Relaxed surfaces of WMg3N4 (I-42m)

Miller indices refer to the conventional cell with roughly a = 4.7 Å, c = 9.4 Å. A slab's termination, or an adsorbate's site, needn't be the most stable one. Unless it was free, the lattice is the bulk crystal's, which may come from another functional.

A (110) slab (12 Mg, 16 N and 4 W atoms), relaxed in r2SCAN+rVV10:
32
Lattice="5.7017 0 0 -1.8108 5.4065 0 0 0 28.0621" pbc="T T F"
N -1.175 5.073 7.439
Mg 0.303 4.01 8.051
W 5.582 0.211 8.918
N 0.15 2.142 8.971
N 2.026 4.748 8.971
Mg 2.135 2.692 9.301
N -0.923 4.892 10.393
Mg 2.884 0.008 10.69
Mg -0.784 2.834 10.69
N 3.008 2.064 10.974
Mg 0.067 0.077 12.258
N 0.284 2.167 12.369
W 2.052 2.752 12.436
N 2.045 4.614 12.369
Mg 2.937 0.063 14.031
N 2.892 2.147 13.989
Mg -0.82 2.766 14.031
N -0.864 4.85 14.073
W 0.106 0.048 15.626
N 0.1 1.911 15.693
N 2.229 4.87 15.693
Mg 2.012 2.78 15.804
N -0.748 4.767 17.088
Mg 2.972 0.13 17.372
Mg -0.872 2.712 17.372
N 2.833 2.189 17.669
Mg -1.622 5.395 18.762
N 0.081 2.045 19.091
W 1.826 2.914 19.144
N 2.096 4.845 19.091
Mg 4.06 1.307 20.011
N 2.582 2.37 20.623

A (101) slab (18 Mg, 24 N and 6 W atoms), relaxed in r2SCAN+rVV10 with the first 18 atoms held:
48
Lattice="5.7017 0 0 -1.8108 8.579 0 0 0 27.3334" pbc="T T F"
Mg 3.756 3.468 11.568
Mg 0 7.758 11.568
N 0.936 0.977 12.216
N 2.881 5.266 12.216
Mg 4.662 0.472 12.617
Mg 0.905 4.761 12.617
N 3.577 2.148 13.194
N -0.179 6.438 13.194
W 1.811 1.765 13.667
W 3.756 6.054 13.667
N 0.936 3.346 14.139
N 2.881 7.636 14.139
Mg 4.662 3.058 14.716
Mg 0.905 7.347 14.716
N 1.795 0.587 15.117
N 3.74 4.877 15.117
Mg 5.567 0.061 15.766
Mg 1.811 4.351 15.766
Mg 1.778 6.868 7.627
N 2.951 0.072 7.946
N -0.881 4.578 8.019
Mg 3.053 3.889 8.55
Mg -0.717 8.356 8.648
N 1.857 5.468 8.952
N -0.16 1.214 9.077
W 3.798 0.871 9.435
W 0.008 5.184 9.44
N 2.884 2.445 9.935
N -0.846 6.806 9.935
Mg 0.896 2.219 10.514
Mg 2.889 6.473 10.523
N -0.049 4.008 10.908
N 1.92 8.271 10.901
N 4.689 1.837 16.416
N 0.958 6.133 16.442
Mg -1.049 5.723 16.789
Mg 2.737 1.326 16.855
N 1.648 3.037 17.354
N 3.552 7.362 17.434
W -0.148 2.694 17.849
W 1.78 6.936 17.934
N 4.612 4.313 18.337
N 0.803 8.42 18.307
Mg 2.694 4.04 18.722
Mg -1.139 8.525 18.75
N -0.094 1.669 19.299
N 1.804 5.721 19.396
Mg 0.016 5.095 19.71

A (001) slab (9 Mg, 12 N and 3 W atoms), relaxed in r2SCAN+rVV10:
24
Lattice="4.7101 0 0 0 4.7101 0 0 0 28.6235" pbc="T T F"
Mg 0 2.355 7.777
N 3.417 1.24 8.623
N 1.293 3.47 8.623
Mg 0 0 9.72
W 2.355 2.355 9.676
N 1.278 1.281 10.772
N 3.432 3.429 10.772
Mg 2.355 0 12
Mg 0 2.355 12.004
N 3.63 1.079 13.235
N 1.08 3.631 13.235
W 0 0 14.312
Mg 2.355 2.355 14.312
N 1.08 1.079 15.389
N 3.63 3.631 15.389
Mg 2.355 0 16.624
Mg 0 2.355 16.619
N 3.432 1.281 17.852
N 1.278 3.429 17.852
Mg 0 0 18.903
W 2.355 2.355 18.948
N 1.293 1.24 20.001
N 3.417 3.47 20.001
Mg 0 2.355 20.846

A (101) slab (30 Mg, 40 N and 10 W atoms), relaxed in r2SCAN+rVV10 with the first 30 atoms held:
80
Lattice="5.7017 0 0 -1.8108 8.579 0 0 0 35.7289" pbc="T T F"
N 0.936 3.346 14.139
N 2.881 7.636 14.139
Mg 4.662 3.058 14.716
Mg 0.905 7.347 14.716
N 1.795 0.587 15.117
N 3.74 4.877 15.117
Mg 5.567 0.061 15.766
Mg 1.811 4.351 15.766
N 4.692 1.859 16.414
N 0.936 6.149 16.414
Mg 2.716 1.354 16.815
Mg -1.04 5.644 16.815
N 1.632 3.031 17.392
N 3.577 7.32 17.392
W -0.135 2.647 17.864
W 1.811 6.937 17.864
N 4.692 4.229 18.337
N 0.936 8.518 18.337
Mg 2.716 3.94 18.914
Mg -1.04 8.229 18.914
N -0.151 1.47 19.315
N 1.795 5.759 19.315
Mg 3.622 0.943 19.963
Mg -0.135 5.233 19.963
N 2.746 2.741 20.612
N -1.01 7.031 20.612
Mg 0.771 2.236 21.013
Mg 2.716 6.526 21.013
N -0.314 3.913 21.59
N 1.632 8.202 21.59
Mg 1.78 6.853 7.623
N 2.958 0.058 7.949
N -0.877 4.619 8.022
Mg 3.071 3.897 8.561
Mg -0.705 8.342 8.668
N 1.867 5.469 8.966
N -0.151 1.208 9.065
W 3.808 0.865 9.43
W 0.017 5.195 9.454
N 2.893 2.439 9.929
N -0.819 6.812 9.978
Mg 0.903 2.219 10.499
Mg 2.907 6.472 10.531
N -0.053 3.997 10.904
N 1.937 8.271 10.902
Mg 3.758 3.446 11.577
Mg 0.038 7.77 11.618
N 0.948 0.993 12.211
N 2.879 5.258 12.213
Mg 4.676 0.47 12.599
Mg 0.893 4.756 12.605
N 3.586 2.139 13.197
N -0.18 6.432 13.206
W 1.816 1.767 13.669
W 3.752 6.051 13.667
W 3.621 3.526 22.065
W -0.134 7.822 22.059
N 0.794 0.819 22.535
N 2.737 5.108 22.519
Mg 4.524 0.535 23.134
Mg 0.766 4.818 23.117
N 3.597 2.355 23.521
N -0.142 6.652 23.516
Mg 1.65 1.841 24.148
Mg 3.615 6.128 24.112
N 0.785 3.609 24.812
N 2.766 7.899 24.837
Mg 0.759 7.499 25.186
Mg 4.536 3.102 25.255
N 3.45 4.821 25.722
N 1.462 0.559 25.825
W 1.662 4.472 26.236
W 5.395 0.128 26.328
N 4.417 1.612 26.7
N 0.719 6.088 26.73
Mg 2.475 1.72 27.14
Mg -1.204 5.819 27.093
N 1.731 3.453 27.689
N 3.61 7.492 27.79
Mg 1.827 6.854 28.11

A (110) slab (18 Mg, 24 N and 6 W atoms), relaxed in r2SCAN+rVV10 with the first 14 atoms held:
48
Lattice="5.7017 0 0 -1.8108 5.4065 0 0 0 34.7231" pbc="T T F"
N -0.936 4.777 14.17
W 0 0 15.696
N 0.016 1.868 15.696
Mg 1.945 2.703 15.696
N 2.124 4.798 15.696
N -0.936 4.777 17.222
Mg 2.851 0 17.362
Mg -0.905 2.703 17.362
N 2.821 2.073 17.501
Mg 0 0 19.027
N 0.179 2.095 19.027
W 1.945 2.703 19.027
N 1.962 4.572 19.027
N 2.821 2.073 20.553
N -1.248 5.007 7.451
Mg 0.229 3.942 8.053
W 5.508 0.143 8.93
N 0.076 2.074 8.97
N 1.951 4.681 8.969
Mg 2.067 2.619 9.273
N -1.003 4.828 10.413
Mg -0.86 2.764 10.688
Mg 0.999 5.349 10.688
N 2.929 1.998 10.948
Mg 5.7 0.003 12.303
N 0.205 2.096 12.37
W 1.974 2.684 12.409
N 1.97 4.548 12.37
N 2.832 2.066 13.938
Mg -0.895 2.702 14.037
Mg 1.044 5.397 14.037
Mg -0.902 2.694 20.686
Mg 1.051 5.405 20.686
N -0.925 4.769 20.785
W -1.782 5.387 22.314
N 0.024 1.845 22.353
Mg 1.943 2.706 22.42
N 2.151 4.799 22.353
N -0.827 4.702 23.775
Mg 2.896 0.061 24.035
Mg 4.755 2.645 24.035
N 2.754 2.125 24.31
Mg -1.689 5.322 25.45
N 0.006 1.978 25.754
W 1.752 2.846 25.794
N 2.021 4.778 25.753
Mg 3.985 1.239 26.671
N 2.509 2.303 27.272
